Cubic CdY3N from first principles

This crystal was modelled from MgY3N (Pm-3m; itself a constructed crystal) by replacing Mg by Cd.

Our DFT code relaxed the cell in PBEsol, with our DFT code's soft PAW datasets, plane waves to 420 eV, Gaussian smearing of 0.1 eV. A copy was also relaxed with the hybrid HSE06 (our DFT code).

Computing times, on virtual CPUs of a shared AMD EPYC server
Method | k-points | One run
PBEsol (our DFT code) | 8×8×8 | 14 s on 1 CPU
r2SCAN (our DFT code) | 8×8×8 | 13 s on 1 CPU
TM (VASP) | 8×8×8 | not given
HSE06 (our DFT code) | 7×7×7 | 42 s on 4 CPUs
HSEsol (our DFT code) | 7×7×7 | 34 s on 4 CPUs
One run is the wall time to compute the 5-atom cell from scratch, at fixed geometry with those k-points, plus any analysis of its bands, orbitals and charges, which differs between methods.

The plasma energy is the unscreened one, from the bands' slopes on the Fermi surface, which was sampled on a fine grid of its own, and not on the k-mesh. It is not the plasmon's energy, which is shifted by transitions between bands. Among metals that have been measured, Drude fits to optical data mostly come within 10% of such values for simple and noble metals. They are up to about 40% lower for transition metals and their compounds, and lower still for strongly correlated ones. The product ρλ of resistivity and mean free path follows from the Fermi surface alone, which was sampled on a fine grid of its own, and not on the k-mesh. It assumes one mean free path λ for all electrons, and gives neither ρ nor λ by itself. The smaller it is, the less resistivity a thin film's or wire's surfaces add. As a guide to real films it is rough: among metals that have been measured, fits to resistivity against thickness match it for some, and are larger for most, at times tenfold. HSE06 tends to make a metal's bands too wide and its moments too large, so a GGA is often nearer to measurement.

data_CdY3N
_symmetry_space_group_name_H-M 'Pm-3m'
_symmetry_Int_Tables_number 221
_cell_length_a 4.769
_cell_length_b 4.769
_cell_length_c 4.769
_cell_angle_alpha 90
_cell_angle_beta 90
_cell_angle_gamma 90
loop_
_atom_site_label
_atom_site_fract_x
_atom_site_fract_y
_atom_site_fract_z
N1 0.5 0.5 0.5
Cd1 0 0 0
Y1 0 0.5 0.5

At 0 K, PBEsol finds an imaginary vibration in a supercell of 1080 atoms, which may only come from too few k-points, though PBEsol in the program VASP finds no imaginary vibration at the zone centre.

Formation energy (eV/atom): PBEsol gives −0.948, HSE06 gives −0.974
Volume per atom (Å³): PBEsol gives 21.69, HSE06 gives 22.46
Drude plasma energy (mean over directions), in eV: PBEsol gives 2.24
Resistivity times mean free path, ρλ (mean over directions), in 10⁻¹⁶ Ω m²: PBEsol gives 27.0

It has no band gap in PBEsol, and the states at the Fermi level are mainly Y d. It has none in HSE06 or HSEsol either.